Relaxed structures: Hf3Zr3CoSb2

The amount of Sc in Hf3Zr3CoSb2 was varied, by putting it in place of one Hf atom in cells of 27 and 18 atoms. In each cell the atoms and the lattice relaxed.

Hf3Zr3CoSb2 (P-62m), relaxed in HISS:
{"group": "P-62m", "cell": {"a": 7.735, "c": 3.579}, "sites": [["Co", "1b", 0, 0, 0.5], ["Hf", "3f", 0, 0.7644, 0], ["Sb", "2c", "1/3", "2/3", 0], ["Zr", "3g", 0, 0.4025, 0.5]]}

Sc substituting for Hf in Hf3Zr3CoSb2 (P-62m), 11.1% Sc, relaxed in r2SCAN:
27
Lattice="-3.8625 -6.7047 -3.6201 3.8751 -6.7118 3.6198 -7.7377 0.0073 3.6201" pbc="T T T"
Co -3.868 -6.696 -1.838
Sb -3.853 -11.164 0.001
Sb -7.726 -8.932 0.002
Sb -0.005 -8.942 0.001
Sc -2.944 -8.296 0.004
Hf -5.679 -6.704 0.004
Hf -2.954 -5.131 0.004
Sb -7.725 -4.467 -0.004
Sb -0.002 -4.472 0.002
Sb -3.869 -2.241 -0.004
Zr -1.527 -10.751 1.817
Zr -5.416 -9.388 1.827
Zr -8.505 -6.693 1.801
Co -3.872 -6.689 1.843
Zr -0.762 -6.702 1.827
Zr -5.41 -4.024 1.817
Zr -1.552 -2.679 1.801
Hf -6.808 -11.822 3.605
Hf -2.947 -8.29 3.648
Hf -5.7 -6.702 3.629
Hf 2.042 -6.713 3.605
Hf -2.947 -5.112 3.629
Hf -6.824 -1.575 3.587
Zr -5.417 -9.402 5.423
Co -3.864 -6.702 5.425
Zr -0.749 -6.708 5.423
Zr -5.408 -4.028 5.416

Sc substituting for Hf in Hf3Zr3CoSb2 (P-62m), 11.1% Sc, relaxed in PBEsol:
27
Lattice="-3.8349 -6.6545 -3.5713 3.8454 -6.6605 3.571 -7.6804 0.0062 3.5713" pbc="T T T"
Co -3.837 -6.65 -1.81
Sb -3.826 -11.078 0.002
Sb -7.672 -8.866 0.003
Sb -0.008 -8.874 0.002
Sc -2.917 -8.244 0.003
Hf -5.651 -6.656 0.002
Hf -2.926 -5.083 0.002
Sb -7.669 -4.434 -0.004
Sb -0.001 -4.438 0.003
Sb -3.841 -2.224 -0.004
Zr -1.518 -10.668 1.793
Zr -5.379 -9.318 1.803
Zr -8.44 -6.643 1.776
Co -3.842 -6.642 1.814
Zr -0.756 -6.649 1.803
Zr -5.371 -3.993 1.791
Zr -1.542 -2.66 1.776
Hf -6.768 -1.575 3.543
Hf -6.753 -11.722 3.561
Hf -2.921 -8.237 3.595
Hf -5.67 -6.652 3.578
Hf 2.013 -6.661 3.561
Hf -2.919 -5.064 3.578
Zr -5.377 -9.331 5.349
Zr -0.746 -6.657 5.349
Zr -5.368 -3.998 5.345
Co -3.837 -6.65 5.352

Sc substituting for Hf in Hf3Zr3CoSb2 (P-62m), 11.1% Sc, relaxed in HISS:
27
Lattice="-3.8597 -6.7007 -3.5823 3.8727 -6.7077 3.5815 -7.7328 0.0077 3.5823" pbc="T T T"
Co -3.872 -6.68 -1.815
Sb -3.849 -11.16 0
Sb -7.721 -8.925 0.003
Sb -0.003 -8.94 0
Sc -2.943 -8.288 0.004
Hf -5.672 -6.698 0.007
Hf -2.956 -5.13 0.007
Sb -7.722 -4.464 -0.003
Sb -0.002 -4.469 0.003
Sb -3.866 -2.238 -0.003
Zr -1.536 -10.726 1.797
Zr -5.418 -9.401 1.802
Zr -8.483 -6.69 1.785
Co -3.877 -6.671 1.827
Zr -0.742 -6.701 1.802
Zr -5.415 -4.007 1.799
Zr -1.558 -2.691 1.785
Hf -6.821 -1.572 3.548
Hf -6.806 -11.821 3.57
Hf -2.944 -8.287 3.608
Hf -5.696 -6.698 3.587
Hf 2.048 -6.709 3.57
Hf -2.944 -5.109 3.587
Zr -5.421 -9.408 5.367
Co -3.852 -6.714 5.36
Zr -0.735 -6.702 5.367
Zr -5.412 -4.012 5.359

Sc substituting for Hf in Hf3Zr3CoSb2 (P-62m), 11.1% Sc, relaxed in HSE06:
27
Lattice="-3.8676 -6.7128 -3.5874 3.8795 -6.7195 3.587 -7.7473 0.007 3.5874" pbc="T T T"
Co -3.877 -6.697 -1.819
Sb -3.857 -11.179 0.001
Sb -0.005 -8.955 0.001
Sb -7.737 -8.943 0.003
Sc -2.948 -8.305 0.005
Hf -5.687 -6.712 0.005
Hf -2.958 -5.137 0.005
Sb -7.736 -4.473 -0.004
Sb -0.002 -4.477 0.003
Sb -3.873 -2.243 -0.004
Zr -1.537 -10.75 1.799
Zr -5.428 -9.413 1.806
Zr -8.503 -6.702 1.787
Co -3.883 -6.687 1.828
Zr -0.749 -6.711 1.806
Zr -5.423 -4.018 1.802
Zr -1.559 -2.693 1.787
Hf -6.818 -11.838 3.576
Hf -2.95 -8.302 3.612
Hf -5.709 -6.71 3.593
Hf 2.046 -6.721 3.576
Hf -2.949 -5.117 3.593
Hf -6.832 -1.578 3.556
Zr -5.429 -9.421 5.375
Co -3.863 -6.721 5.372
Zr -0.741 -6.715 5.375
Zr -5.42 -4.023 5.367

Sc substituting for Hf in Hf3Zr3CoSb2 (P-62m), 16.7% Sc, relaxed in r2SCAN:
{"group": "Amm2", "cell": {"a": 7.244, "b": 13.397, "c": 7.753}, "sites": [["Co", "4c", 0.2531, 0, 0.9974], ["Hf", "2b", 0.5, 0, 0.2353], ["Hf", "4d", 0, 0.1177, 0.8827], ["Hf", "4e", 0.5, 0.1188, 0.8814], ["Sb", "4d", 0, 0.1663, 0.5001], ["Sb", "4e", 0.5, 0.1661, 0.4993], ["Sc", "2a", 0, 0, 0.2376], ["Zr", "4c", 0.2521, 0, 0.6026], ["Zr", "8f", 0.2506, 0.2008, 0.2]]}

Sc substituting for Hf in Hf3Zr3CoSb2 (P-62m), 16.7% Sc, relaxed in PBEsol:
{"group": "Amm2", "cell": {"a": 7.143, "b": 13.297, "c": 7.694}, "sites": [["Co", "4c", 0.2522, 0, 0.0021], ["Hf", "2b", 0.5, 0, 0.7632], ["Hf", "4d", 0, 0.1187, 0.1181], ["Hf", "4e", 0.5, 0.1196, 0.1193], ["Sb", "4d", 0, 0.1662, 0.5002], ["Sb", "4e", 0.5, 0.166, 0.5007], ["Sc", "2a", 0, 0, 0.7607], ["Zr", "4c", 0.252, 0, 0.3975], ["Zr", "8f", 0.2506, 0.2009, 0.8001]]}

Sc substituting for Hf in Hf3Zr3CoSb2 (P-62m), 16.7% Sc, relaxed in HISS:
{"group": "Amm2", "cell": {"a": 7.165, "b": 13.389, "c": 7.746}, "sites": [["Co", "4c", 0.2504, 0, 0.9972], ["Hf", "2b", 0.5, 0, 0.2345], ["Hf", "4d", 0, 0.1179, 0.8826], ["Hf", "4e", 0.5, 0.1184, 0.8816], ["Sb", "4d", 0, 0.1662, 0.5004], ["Sb", "4e", 0.5, 0.1663, 0.4992], ["Sc", "2a", 0, 0, 0.2382], ["Zr", "4c", 0.2527, 0, 0.5998], ["Zr", "8f", 0.2499, 0.2019, 0.2014]]}

Sc substituting for Hf in Hf3Zr3CoSb2 (P-62m), 16.7% Sc, relaxed in HSE06:
{"group": "Amm2", "cell": {"a": 7.18, "b": 13.41, "c": 7.758}, "sites": [["Co", "4c", 0.2518, 0, 0.0029], ["Hf", "2b", 0.5, 0, 0.7649], ["Hf", "4d", 0, 0.1179, 0.1173], ["Hf", "4e", 0.5, 0.1187, 0.1187], ["Sb", "4d", 0, 0.1662, 0.4996], ["Sb", "4e", 0.5, 0.1663, 0.5008], ["Sc", "2a", 0, 0, 0.7619], ["Zr", "4c", 0.2528, 0, 0.3994], ["Zr", "8f", 0.2499, 0.2016, 0.799]]}
